Relaxed structures from a DFT study of gaseous SnMe2I2; name: diiododimethyltin

They can include metastable forms and fragments. An ion may have rearranged or come apart. Learned potentials proposed many of the starting structures.

The neutral form of SnMe2I2 (2 C, 6 H, 2 I and 1 Sn atoms, singlet), relaxed in ωB97X-D3(BJ):
11
pbc="F F F"
Sn 0.254 -0.228 0.514
C 1.238 -0.377 -1.357
H 1.417 0.622 -1.755
H 2.19 -0.887 -1.214
H 0.621 -0.947 -2.052
C -1.636 0.73 0.548
H -1.53 1.758 0.2
H -2.011 0.73 1.571
H -2.333 0.191 -0.095
I 1.85 1.08 2.166
I -0.059 -2.671 1.474

The cation of SnMe2I2 (2 C, 6 H, 2 I and 1 Sn atoms, charge +1, doublet), relaxed in ωB97X-D3(BJ):
11
pbc="F F F"
Sn 0.135 -0.125 0.276
C 1.284 -0.379 -1.465
H 1.492 0.599 -1.899
H 2.214 -0.878 -1.196
H 0.722 -0.985 -2.176
C -1.737 0.796 0.534
H -1.674 1.83 0.195
H -1.995 0.759 1.591
H -2.48 0.259 -0.056
I 1.747 0.456 2.366
I 0.29 -2.332 1.83

The anion of SnMe2I2 (2 C, 6 H, 2 I and 1 Sn atoms, charge -1, doublet), relaxed in ωB97X-D3(BJ):
11
pbc="F F F"
Sn 0.409 -0.357 0.827
C 1.216 -0.405 -1.179
H 1.382 0.619 -1.517
H 2.162 -0.948 -1.194
H 0.502 -0.911 -1.831
C -1.494 0.648 0.613
H -1.316 1.661 0.247
H -2.006 0.699 1.575
H -2.111 0.089 -0.093
I 1.891 1.96 1.737
I -0.634 -3.055 0.815
